Relaxed structures from a DFT study of interstitial H in amorphous InGaZnO4

They can include metastable forms and reference structures, such as a clean host or a free molecule. Learned potentials proposed many of the starting structures, and made any amorphous part.

A periodic cell (Ga24HIn24O96Zn24, charge +1), relaxed in r2SCAN:
169
Lattice="12.9211 0 0 0 12.9211 0 0 0 12.9211" pbc="T T T"
Zn 11.971 5.211 0.038
O 3.618 12.299 0.073
Ga 8.901 6.839 0.161
O 9.096 11.488 0.213
O 8.362 3.688 0.287
In 3.726 4.703 0.478
O 2.878 6.759 0.477
Ga 10.005 0.082 0.603
O 5.96 7.898 0.632
Ga 4.115 8.193 0.801
O 1.228 11.185 0.912
O 11.4 9.668 1.04
O 5.826 4.876 1.128
O 6.477 1.489 1.169
O 3.496 2.473 1.337
In 7.388 9.735 1.253
O 0.563 2.578 1.425
In 12.136 7.791 1.449
O 9.651 1.643 1.487
Ga 7.964 2.458 1.632
O 12.918 5.842 1.558
Ga 12.474 11.018 1.559
O 11.496 12.611 1.631
O 3.709 9.713 1.693
O 8.156 6.544 1.873
In 11.506 2.712 2.01
Ga 6.236 6.486 2.004
In 2.945 11.583 2.028
Ga 2.021 3.182 2.32
Zn 1.698 6.505 2.312
Zn 4.929 1.504 2.382
O 2.86 4.859 2.406
O 4.518 7.283 2.601
O 0.946 8.415 2.589
O 10.793 4.384 2.934
O 8.765 9.871 2.898
O 6.121 10.056 2.872
Zn 9.369 5.605 3.066
O 10.787 7.243 3.149
O 3.767 0.129 3.156
O 8.145 3.033 3.334
O 12.458 10.851 3.449
Zn 12.214 5.452 3.691
Ga 9.75 8.584 3.748
In 4.224 9.182 3.678
O 4.996 2.822 3.769
In 11.295 12.663 3.813
O 11.593 1.81 3.941
O 6.223 5.927 3.927
Zn 3.959 5.96 3.942
Ga 0.906 9.674 3.924
O 2.518 10.62 4.005
O 9.177 0.276 4.055
O 1.895 2.744 4.089
O 1.036 6.053 4.193
Zn 9.631 2.236 4.341
Ga 7.246 9.753 4.277
In 6.64 3.899 4.377
H 11.362 10.031 4.715
O 8.204 8.215 4.767
Ga 3.553 3.01 4.884
O 8.659 5.349 4.962
In 2.923 12.731 5.027
O 0.896 0.222 5.127
O 3.323 7.682 5.105
Ga 7.4 6.678 5.21
O 10.671 9.512 5.185
Ga 7.879 12.791 5.229
O 5.528 9.443 5.337
In 0.221 2.447 5.359
O 3.852 4.743 5.432
Ga 1.545 7.234 5.438
O 6.114 0.16 5.49
O 12.027 4.363 5.51
O 0.525 8.79 5.576
O 7.826 10.914 5.624
O 11.29 12.196 5.825
O 3.585 1.602 6.085
O 9.536 2.756 6.19
O 6.39 3.468 6.351
In 10.114 4.755 6.446
Zn 4.67 8.026 6.584
In 9.736 11.113 6.567
In 5.599 11.19 6.647
Ga 12.879 12.621 6.647
O 3.545 11.627 6.662
O 6.478 6.894 6.792
In 5.689 1.615 7.002
O 1.58 3.56 6.991
O 10.539 6.915 6.961
In 11.853 8.52 6.971
O 8.648 12.917 6.985
Zn 0.082 4.907 7.1
O 12.818 1.452 7.217
O 1.256 6.474 7.155
In 3.03 5.1 7.274
Zn 6.673 5.013 7.433
Ga 9.074 1.706 7.57
O 0.432 11.156 7.62
Zn 2.398 1.979 7.796
Zn 2.282 10.803 7.783
O 8.625 5.184 8.039
O 3.885 6.875 7.982
O 5.424 9.603 8.04
O 10.705 10.048 8.009
O 5.799 12.62 8.227
O 11.539 4.317 8.261
Ga 9.356 6.869 8.414
Zn 6.632 8.148 8.397
O 7.514 2.023 8.555
O 4.369 2.056 8.555
Zn 12.056 2.393 8.691
Zn 1.753 7.681 8.728
O 10.294 1.561 8.909
O 8.425 8.388 8.854
O 2.724 9.321 8.873
O 12.773 8.389 8.963
O 2.144 0.493 9.056
O 6.025 4.886 9.207
Zn 7.359 0.152 9.283
O 3.161 4.416 9.277
In 4.19 0.156 9.547
Zn 9.421 9.87 9.535
In 12.417 10.486 9.45
Zn 7.872 3.804 9.591
Ga 4.38 9.538 9.619
Ga 11.01 4.839 9.949
In 4.434 6.248 9.928
O 10.34 6.564 9.912
O 8.941 11.841 9.895
O 11.963 12.559 9.908
In 4.859 3.337 10.127
Ga 10.275 0.253 10.167
O 0.236 2.736 10.236
O 5.507 8.089 10.205
Ga 0.806 0.159 10.298
O 2.232 6.621 10.412
In 1.435 4.486 10.46
O 1.13 11.212 10.527
O 4.145 11.172 10.486
O 9.618 3.814 10.561
O 10.893 9.613 10.812
In 11.798 7.635 10.898
O 12.483 5.425 10.988
O 6.578 12.887 11.118
O 4.385 1.55 11.24
O 6.741 3.168 11.225
O 4.814 5.009 11.617
Zn 7.915 11.585 11.628
Zn 6.743 8.102 11.745
O 9.934 1.028 11.839
O 7.639 6.207 11.879
O 1.028 0.759 12.014
Ga 1.995 7.564 11.973
O 3.286 8.927 11.994
In 2.345 10.784 12.055
Zn 5.226 11.654 12.103
Zn 6.245 1.53 12.179
Ga 9.702 2.919 12.153
O 2.18 3.655 12.217
Zn 0.207 2.535 12.276
O 0.313 8.108 12.309
O 6.562 10.335 12.328
Ga 6.757 4.669 12.397
In 2.85 1.458 12.606
Zn 10.116 9.852 12.593
O 8.565 8.649 12.729
O 11.379 3.348 12.848
O 10.727 6.791 12.862

A periodic cell (Ga24HIn24O96Zn24, charge +1), relaxed in HSE06:
169
Lattice="12.9211 0 0 0 12.9211 0 0 0 12.9211" pbc="T T T"
Zn 11.955 5.233 0.038
O 3.604 12.286 0.07
Ga 8.89 6.85 0.169
O 9.135 11.508 0.189
O 8.352 3.664 0.276
In 3.717 4.711 0.468
O 2.88 6.76 0.48
Ga 10.031 0.095 0.595
O 5.946 7.897 0.641
Ga 4.107 8.19 0.821
O 1.231 11.195 0.927
O 11.422 9.672 1.026
O 5.806 4.883 1.109
O 6.479 1.489 1.172
O 3.479 2.448 1.333
In 7.359 9.713 1.262
O 0.553 2.588 1.424
O 9.663 1.643 1.492
In 12.124 7.799 1.455
Ga 7.972 2.446 1.634
O 12.896 5.86 1.565
Ga 12.478 11.019 1.571
O 11.501 12.608 1.639
O 3.7 9.701 1.721
O 8.144 6.53 1.87
In 11.508 2.723 2.012
Ga 6.23 6.473 2.006
In 2.948 11.568 2.034
Ga 2.02 3.17 2.313
Zn 1.68 6.5 2.307
Zn 4.92 1.499 2.383
O 2.85 4.849 2.387
O 4.528 7.276 2.617
O 0.921 8.419 2.597
O 10.796 4.381 2.934
O 8.742 9.866 2.885
O 6.11 10.041 2.878
Zn 9.376 5.613 3.074
O 10.766 7.261 3.136
O 3.769 0.104 3.16
O 8.13 3.025 3.336
O 12.45 10.855 3.456
Zn 12.217 5.453 3.693
Ga 9.731 8.593 3.742
In 4.22 9.179 3.693
O 4.975 2.821 3.771
In 11.279 12.67 3.802
O 11.599 1.806 3.933
Zn 3.95 5.947 3.945
O 6.236 5.895 3.926
Ga 0.896 9.676 3.928
O 2.508 10.61 4.005
O 9.178 0.28 4.064
O 1.887 2.751 4.086
O 1.041 6.064 4.196
Zn 9.632 2.243 4.347
Ga 7.235 9.755 4.28
In 6.623 3.875 4.374
O 8.183 8.209 4.745
H 11.356 10.029 4.695
Ga 3.538 3.01 4.892
O 8.683 5.358 4.973
In 2.928 12.735 5.024
O 0.919 0.233 5.143
O 3.321 7.687 5.107
Ga 7.408 6.664 5.202
O 10.669 9.514 5.167
Ga 7.889 12.783 5.24
O 5.521 9.465 5.34
In 0.218 2.443 5.351
O 3.837 4.738 5.444
Ga 1.546 7.239 5.443
O 6.132 0.157 5.52
O 12.026 4.353 5.508
O 0.515 8.787 5.583
O 7.847 10.91 5.612
O 11.304 12.185 5.801
O 3.595 1.6 6.085
O 9.539 2.756 6.201
O 6.389 3.46 6.344
In 10.119 4.749 6.454
In 9.754 11.112 6.542
Zn 4.678 8.015 6.579
In 5.589 11.2 6.65
O 3.546 11.62 6.638
Ga 12.877 12.631 6.639
O 6.488 6.892 6.78
In 5.691 1.618 7.01
O 1.592 3.556 6.99
O 10.552 6.914 6.967
In 11.844 8.518 6.969
O 8.676 12.904 6.979
Zn 0.091 4.897 7.089
O 12.799 1.46 7.198
O 1.268 6.47 7.154
In 3.024 5.1 7.282
Zn 6.68 5.01 7.432
Ga 9.092 1.69 7.572
O 0.432 11.189 7.64
Zn 2.274 10.788 7.747
Zn 2.416 1.98 7.799
O 8.633 5.186 8.036
O 3.904 6.855 7.979
O 5.453 9.612 8.035
O 10.708 10.053 7.988
O 5.786 12.624 8.232
O 11.541 4.327 8.255
Ga 9.372 6.859 8.418
Zn 6.651 8.151 8.387
O 7.532 2.009 8.548
O 4.381 2.057 8.562
Zn 12.064 2.4 8.687
Zn 1.748 7.685 8.735
O 2.748 9.313 8.83
O 10.308 1.543 8.909
O 8.441 8.376 8.855
O 12.769 8.401 8.951
O 2.152 0.502 9.078
O 6.018 4.878 9.201
Zn 7.353 0.144 9.287
O 3.151 4.418 9.281
In 12.414 10.478 9.446
Zn 9.431 9.875 9.521
In 4.193 0.166 9.557
Zn 7.881 3.792 9.592
Ga 4.391 9.547 9.589
In 4.44 6.247 9.919
O 10.364 6.558 9.906
O 8.941 11.846 9.907
O 11.969 12.539 9.927
Ga 11.038 4.835 9.952
In 4.851 3.347 10.127
Ga 10.284 0.247 10.173
O 0.202 2.817 10.244
O 5.496 8.094 10.199
Ga 0.819 0.11 10.3
O 2.244 6.632 10.417
In 1.445 4.508 10.479
O 1.125 11.179 10.544
O 4.145 11.171 10.466
O 9.636 3.818 10.56
O 10.895 9.605 10.804
In 11.795 7.639 10.9
O 12.494 5.449 10.995
O 6.57 12.893 11.126
O 4.376 1.558 11.238
O 6.726 3.18 11.22
O 4.8 5.015 11.606
Zn 7.911 11.607 11.653
O 9.96 1.041 11.838
Zn 6.726 8.097 11.753
O 7.631 6.209 11.892
O 1.038 0.777 11.986
Ga 1.996 7.568 11.979
O 3.267 8.939 12.03
In 2.335 10.781 12.076
Zn 5.216 11.644 12.087
Zn 6.241 1.542 12.179
Ga 9.712 2.929 12.151
O 2.189 3.661 12.22
Zn 0.2 2.544 12.264
O 0.309 8.091 12.303
Ga 6.751 4.67 12.395
O 6.565 10.349 12.355
In 2.849 1.455 12.597
Zn 10.115 9.851 12.598
O 8.552 8.655 12.745
O 11.375 3.363 12.859
O 10.712 6.807 12.864

A periodic cell (Ga24HIn24O96Zn24, charge -1), relaxed in r2SCAN:
169
Lattice="12.9211 0 0 0 12.9211 0 0 0 12.9211" pbc="T T T"
O 10.737 6.848 0.028
O 3.638 12.345 0.08
Zn 11.89 5.209 0.208
Ga 8.915 6.842 0.237
O 9.103 11.474 0.235
O 8.352 3.648 0.28
In 3.729 4.716 0.483
O 2.882 6.764 0.484
Ga 10.062 0.058 0.551
O 5.993 7.873 0.651
Ga 4.145 8.178 0.808
O 1.306 11.188 0.808
O 5.822 4.859 1.132
O 11.482 9.814 1.067
O 11.781 12.908 1.12
O 6.458 1.505 1.178
O 3.498 2.502 1.334
In 7.362 9.705 1.296
O 0.59 2.617 1.395
O 9.609 1.555 1.522
In 12.169 7.919 1.515
Ga 12.532 11.256 1.468
Ga 7.975 2.422 1.644
O 0.011 5.952 1.593
O 3.745 9.708 1.687
O 8.167 6.436 1.915
In 11.529 2.508 2.004
Ga 6.252 6.452 2.031
In 2.925 11.558 2.033
Ga 2.02 3.208 2.323
Zn 4.9 1.484 2.368
O 2.867 4.879 2.423
Zn 1.699 6.536 2.372
O 4.546 7.262 2.608
O 1.006 8.455 2.653
O 10.86 4.325 2.787
H 10.107 11.544 2.759
O 8.71 9.673 2.927
O 6.101 10.045 2.939
Zn 9.234 5.249 3.043
O 3.73 0.133 3.142
O 8.197 3.266 3.249
O 10.899 7.295 3.224
O 12.781 11.174 3.317
Zn 12.138 5.534 3.628
In 4.218 9.165 3.695
O 4.973 2.764 3.796
In 11.037 12.5 3.832
O 11.535 1.666 3.945
Ga 9.843 8.586 3.933
Ga 0.871 9.775 3.935
Zn 3.947 5.941 3.955
O 6.236 5.888 3.955
O 2.587 10.611 4.033
O 8.85 0.513 4.144
O 1.873 2.749 4.079
O 0.998 6.04 4.227
Ga 7.259 9.678 4.308
Zn 9.603 2.277 4.38
In 6.598 3.851 4.395
Ga 3.513 2.989 4.907
O 8.214 8.178 4.885
O 8.679 5.282 5.012
In 2.962 12.676 5.044
O 3.313 7.621 5.072
O 0.966 0.249 5.223
Ga 7.44 6.621 5.235
In 0.173 2.388 5.314
O 10.625 9.535 5.324
Ga 7.721 12.787 5.323
Ga 1.509 7.273 5.42
O 5.492 9.362 5.403
O 12.001 4.304 5.452
O 3.9 4.707 5.452
O 5.94 0.079 5.561
O 0.55 8.853 5.585
O 7.758 10.905 5.62
O 11.189 12.396 5.908
O 3.551 1.582 6.1
O 9.575 2.741 6.243
O 6.434 3.382 6.366
In 10.137 4.742 6.507
Zn 4.695 7.909 6.531
In 9.732 11.068 6.506
Ga 12.849 12.625 6.648
In 5.562 11.135 6.702
O 3.517 11.59 6.719
O 6.485 6.824 6.809
O 1.599 3.574 6.945
In 11.744 8.578 6.886
In 5.615 1.585 7.041
Zn 0.094 4.907 7.003
O 10.52 6.874 7.025
O 1.27 6.479 7.14
O 8.54 12.848 7.065
O 0.015 1.461 7.279
In 3.019 5.102 7.278
Zn 6.689 4.942 7.452
Ga 9.048 1.644 7.56
Zn 2.286 1.917 7.736
O 0.384 11.178 7.658
Zn 2.223 10.788 7.824
O 3.899 6.875 7.962
O 8.607 5.119 8.104
O 10.644 10.087 8.073
O 11.566 4.34 8.215
O 5.603 9.664 8.175
O 5.748 12.632 8.277
Zn 6.68 8.089 8.381
Ga 9.422 6.758 8.542
O 7.525 2.002 8.595
O 4.299 2.078 8.571
Zn 12.019 2.405 8.628
Zn 1.708 7.725 8.706
O 2.798 9.303 8.849
O 10.32 1.472 8.854
O 12.74 8.386 8.916
O 8.439 8.246 9.014
O 2.115 0.475 9.078
O 5.962 4.9 9.189
Zn 7.357 0.1 9.275
O 3.119 4.448 9.301
In 12.344 10.429 9.459
In 4.162 0.181 9.583
Zn 7.965 3.759 9.596
Ga 4.438 9.539 9.638
Zn 9.376 9.827 9.563
In 4.424 6.27 9.925
O 8.914 11.805 9.931
O 10.462 6.402 9.972
O 11.933 12.494 9.995
In 4.846 3.36 10.124
Ga 11.268 4.675 10.05
Ga 10.246 0.226 10.169
O 5.527 8.067 10.234
Ga 0.798 0.009 10.29
O 12.776 3.143 10.283
O 2.248 6.692 10.411
O 9.713 3.769 10.549
In 1.442 4.609 10.523
O 1.134 11.109 10.507
O 4.141 11.174 10.516
O 10.854 9.561 10.853
In 11.791 7.613 10.97
O 6.583 12.892 11.143
O 6.755 3.191 11.198
O 12.572 5.554 11.19
O 4.396 1.58 11.256
O 4.817 5.023 11.624
Zn 7.915 11.583 11.672
O 9.831 1.028 11.804
Zn 6.785 8.066 11.751
O 1.038 0.901 11.854
O 7.68 6.193 11.919
Ga 1.992 7.599 11.996
O 3.349 8.903 11.994
In 2.419 10.757 12.021
Ga 9.697 2.906 12.145
Zn 5.244 11.692 12.136
Zn 6.27 1.556 12.17
O 2.195 3.659 12.2
Zn 0.161 2.591 12.26
O 0.341 8.226 12.319
Ga 6.771 4.663 12.405
O 6.549 10.346 12.383
In 2.841 1.476 12.609
Zn 10.136 9.842 12.665
O 8.564 8.641 12.772
O 11.345 3.338 12.898

A periodic cell (Ga24HIn24O96Zn24, charge -1), relaxed in HSE06:
169
Lattice="12.9211 0 0 0 12.9211 0 0 0 12.9211" pbc="T T T"
O 10.724 6.86 0.019
O 3.632 12.341 0.076
Zn 11.887 5.232 0.192
Ga 8.908 6.85 0.246
O 9.142 11.493 0.22
O 8.34 3.622 0.273
In 3.718 4.726 0.473
O 2.888 6.767 0.482
Ga 10.096 0.068 0.552
O 5.98 7.874 0.661
Ga 4.138 8.178 0.826
O 1.322 11.18 0.82
O 11.506 9.814 1.046
O 5.802 4.866 1.111
O 11.815 12.904 1.093
O 6.458 1.503 1.182
O 3.479 2.483 1.333
In 7.35 9.694 1.311
O 0.573 2.639 1.407
O 9.628 1.561 1.524
In 12.17 7.932 1.512
Ga 12.543 11.256 1.466
Ga 7.981 2.404 1.645
O 12.912 5.969 1.591
O 3.754 9.699 1.716
O 8.154 6.42 1.911
In 11.523 2.546 2.015
Ga 6.242 6.442 2.03
In 2.937 11.543 2.034
Ga 2.019 3.201 2.321
Zn 4.89 1.481 2.373
O 2.858 4.873 2.407
Zn 1.679 6.528 2.372
O 4.555 7.255 2.622
O 0.998 8.453 2.653
H 10.125 11.595 2.716
O 10.844 4.335 2.8
O 8.707 9.695 2.928
O 6.102 10.023 2.949
Zn 9.189 5.207 3.05
O 3.736 0.106 3.147
O 10.91 7.334 3.211
O 8.174 3.249 3.255
O 12.773 11.163 3.315
Zn 12.112 5.573 3.618
In 4.219 9.162 3.71
O 4.95 2.765 3.801
In 11.053 12.511 3.819
O 11.538 1.671 3.937
Ga 9.834 8.597 3.922
Ga 0.869 9.77 3.931
Zn 3.938 5.926 3.954
O 6.243 5.853 3.953
O 2.581 10.602 4.031
O 1.865 2.755 4.08
O 8.851 0.502 4.151
O 0.983 6.046 4.229
Ga 7.261 9.681 4.313
Zn 9.6 2.26 4.396
In 6.578 3.826 4.4
O 8.194 8.158 4.838
Ga 3.497 2.988 4.92
O 8.685 5.277 5.027
In 2.953 12.674 5.035
O 3.304 7.617 5.064
O 0.974 0.257 5.225
Ga 7.439 6.605 5.226
In 0.167 2.391 5.307
O 10.602 9.509 5.34
Ga 7.736 12.772 5.335
Ga 1.502 7.272 5.419
O 5.481 9.372 5.414
O 11.993 4.292 5.459
O 3.88 4.703 5.464
O 5.964 0.076 5.589
O 0.536 8.845 5.582
O 7.77 10.895 5.624
O 11.205 12.365 5.879
O 3.555 1.573 6.098
O 9.566 2.738 6.255
O 6.421 3.374 6.365
In 10.138 4.731 6.513
Zn 4.692 7.885 6.513
In 9.747 11.061 6.495
Ga 12.848 12.633 6.64
In 5.554 11.14 6.707
O 3.519 11.584 6.691
O 6.492 6.825 6.798
O 1.607 3.571 6.947
In 11.734 8.569 6.887
In 5.609 1.583 7.045
Zn 0.097 4.9 6.995
O 10.532 6.862 7.031
O 1.275 6.476 7.136
O 8.571 12.833 7.059
O 12.915 1.469 7.257
In 3.009 5.103 7.287
Zn 6.694 4.94 7.456
Ga 9.062 1.625 7.566
Zn 2.3 1.919 7.736
O 0.393 11.211 7.671
Zn 2.225 10.785 7.8
O 3.904 6.862 7.959
O 8.611 5.114 8.109
O 10.656 10.097 8.063
O 11.568 4.342 8.216
O 5.638 9.692 8.187
O 5.733 12.641 8.284
Zn 6.694 8.103 8.37
Ga 9.432 6.748 8.543
O 7.543 1.987 8.595
O 4.309 2.082 8.574
Zn 12.019 2.41 8.627
Zn 1.708 7.73 8.711
O 2.818 9.304 8.822
O 10.328 1.461 8.862
O 12.742 8.403 8.899
O 8.455 8.242 8.996
O 2.124 0.482 9.089
O 5.934 4.904 9.178
Zn 7.346 0.096 9.287
O 3.1 4.448 9.305
In 12.35 10.431 9.453
In 4.161 0.194 9.591
Zn 7.984 3.737 9.598
Ga 4.448 9.553 9.619
Zn 9.392 9.829 9.551
In 4.421 6.274 9.918
O 8.914 11.811 9.943
Ga 11.28 4.675 10.049
O 10.481 6.403 9.964
O 11.94 12.488 10.003
In 4.836 3.374 10.12
Ga 10.254 0.219 10.178
O 5.512 8.074 10.233
Ga 0.804 0 10.291
O 12.787 3.156 10.282
O 2.256 6.698 10.415
In 1.447 4.612 10.54
O 1.131 11.105 10.52
O 4.14 11.179 10.507
O 9.727 3.772 10.557
O 10.863 9.555 10.844
In 11.786 7.615 10.972
O 4.389 1.592 11.25
O 6.741 3.208 11.189
O 12.579 5.559 11.18
O 6.579 12.901 11.157
O 4.799 5.027 11.613
Zn 7.918 11.609 11.699
O 1.057 0.91 11.842
O 9.853 1.038 11.806
Zn 6.767 8.061 11.765
O 7.673 6.196 11.933
Ga 1.996 7.605 11.998
O 3.329 8.92 12.027
In 2.416 10.768 12.025
Zn 5.242 11.688 12.126
Zn 6.267 1.574 12.17
Ga 9.709 2.908 12.15
O 2.197 3.666 12.209
Zn 0.16 2.587 12.267
O 0.338 8.203 12.307
Ga 6.764 4.666 12.401
O 6.56 10.365 12.417
In 2.848 1.474 12.602
Zn 10.139 9.844 12.665
O 8.555 8.646 12.793
O 11.347 3.353 12.906

A periodic cell (Ga24HIn24O96Zn24, charge -1), relaxed in r2SCAN:
169
Lattice="12.9211 0 0 0 12.9211 0 0 0 12.9211" pbc="T T T"
Zn 12.036 5.279 0.047
Ga 8.911 6.86 0.145
O 8.459 3.862 0.239
O 8.897 11.543 0.185
In 3.717 4.669 0.453
O 2.872 6.758 0.485
Ga 9.834 0.13 0.636
O 5.967 7.877 0.636
H 4.653 0.351 0.855
Ga 4.142 8.137 0.869
O 11.335 9.656 0.966
O 6.595 1.663 1.122
O 5.842 4.875 1.101
O 0.946 11.274 1.075
O 3.411 2.576 1.229
In 7.419 9.811 1.248
O 9.642 1.769 1.445
O 0.552 2.537 1.473
Ga 8.005 2.679 1.599
O 12.885 5.936 1.598
In 11.941 7.803 1.647
Ga 12.21 11.032 1.71
O 11.255 12.607 1.724
O 8.183 6.519 1.844
O 3.514 9.601 1.755
In 11.506 2.736 2.018
Ga 6.275 6.467 2.007
In 2.809 11.517 2.022
Zn 4.873 1.414 2.212
Ga 2.01 3.211 2.304
Zn 1.663 6.573 2.287
O 2.836 4.903 2.409
O 4.55 7.259 2.626
O 0.8 8.479 2.617
O 6.048 10.098 2.779
O 10.83 4.434 2.947
O 8.75 9.98 2.941
O 3.521 0.143 3.12
Zn 9.399 5.677 3.121
O 8.161 3.196 3.326
O 10.682 7.347 3.283
O 12.304 10.891 3.55
O 4.918 2.68 3.672
In 4.116 9.16 3.699
Zn 12.287 5.374 3.752
Zn 3.872 5.923 3.911
O 6.274 5.865 3.902
Ga 9.73 8.751 3.943
In 11.218 12.695 3.936
O 11.572 1.842 3.957
Ga 0.732 9.699 4.003
O 2.387 10.594 4.026
O 9.126 0.365 4.071
O 1.857 2.776 4.078
O 1.068 6.092 4.189
Ga 7.151 9.79 4.21
Zn 9.605 2.33 4.331
In 6.487 3.828 4.298
O 8.045 8.215 4.631
Ga 3.522 2.929 4.853
O 8.788 5.408 5.011
In 2.839 12.653 5.028
O 0.814 0.231 5.142
O 3.312 7.637 5.096
Ga 7.443 6.631 5.185
Ga 7.833 12.81 5.218
O 5.46 9.461 5.251
O 6.07 0.207 5.388
In 0.231 2.421 5.381
O 3.927 4.658 5.381
O 10.497 9.507 5.426
O 12.107 4.34 5.527
Ga 1.53 7.25 5.48
O 0.465 8.758 5.615
O 7.728 10.94 5.584
O 11.181 12.433 5.991
O 3.559 1.55 6.078
O 9.664 2.759 6.2
O 6.436 3.406 6.288
In 10.177 4.774 6.5
Zn 4.731 8.013 6.535
In 9.708 11.099 6.533
In 5.583 11.201 6.576
O 3.538 11.599 6.642
Ga 12.848 12.645 6.705
O 6.536 6.832 6.769
In 11.704 8.58 6.931
In 5.675 1.587 6.971
O 1.671 3.532 7
O 8.59 12.905 6.996
Zn 0.164 4.866 7.133
O 10.543 6.87 7.076
In 3.105 5.071 7.239
O 1.324 6.442 7.173
O 0.121 1.458 7.343
Zn 6.747 4.934 7.404
Ga 9.155 1.684 7.536
O 0.453 11.211 7.659
Zn 2.439 1.85 7.8
O 3.978 6.837 7.897
O 5.586 9.514 7.874
O 8.641 5.118 8.104
O 10.668 10.152 8.091
Zn 2.34 11.148 8.096
O 5.891 12.629 8.11
O 11.574 4.327 8.224
Zn 6.773 8.069 8.331
O 7.617 2.062 8.513
O 4.409 2.006 8.58
Ga 9.436 6.748 8.579
Zn 1.715 7.8 8.645
Zn 12.088 2.385 8.701
O 2.805 9.351 8.673
O 10.397 1.416 8.847
O 12.735 8.419 8.92
O 8.5 8.286 9.005
Zn 7.514 0.128 9.108
O 2.307 0.252 9.065
O 6.02 4.86 9.147
O 3.19 4.405 9.268
Ga 4.476 9.489 9.376
In 12.373 10.509 9.411
Zn 8.008 3.75 9.602
Zn 9.394 9.884 9.575
In 4.508 0.149 9.703
In 4.519 6.246 9.846
O 10.461 6.419 10.021
O 8.967 11.828 9.973
In 4.899 3.338 10.124
Ga 11.31 4.704 10.053
O 5.56 8.084 10.125
O 12.056 12.564 10.087
Ga 10.326 0.228 10.229
O 4.424 11.082 10.236
O 12.814 3.23 10.3
O 2.356 6.724 10.289
In 1.497 4.662 10.438
Ga 0.983 12.903 10.372
O 9.78 3.743 10.534
O 1.179 11.049 10.508
O 10.904 9.63 10.846
O 6.564 0.143 10.851
In 11.835 7.7 10.915
O 12.654 5.706 11.096
O 6.801 3.208 11.204
O 4.376 1.627 11.296
O 4.824 5.036 11.593
Zn 7.618 11.687 11.607
Zn 6.733 8.127 11.731
O 7.649 6.262 11.839
O 1.236 0.99 11.859
O 9.933 1.044 11.867
Ga 2.154 7.525 11.896
O 0.568 8.417 12.125
O 3.396 8.965 12.066
Zn 4.668 10.764 12.133
Zn 6.275 1.515 12.165
Ga 9.786 2.96 12.175
Zn 0.42 2.705 12.347
O 1.98 4.014 12.297
In 1.664 10.297 12.322
O 6.47 10.284 12.313
Ga 6.774 4.712 12.356
Zn 10.023 9.945 12.553
O 8.548 8.679 12.742
In 3.087 1.015 12.786
O 3.186 11.765 12.795
O 11.449 3.426 12.876
O 10.759 6.874 12.903
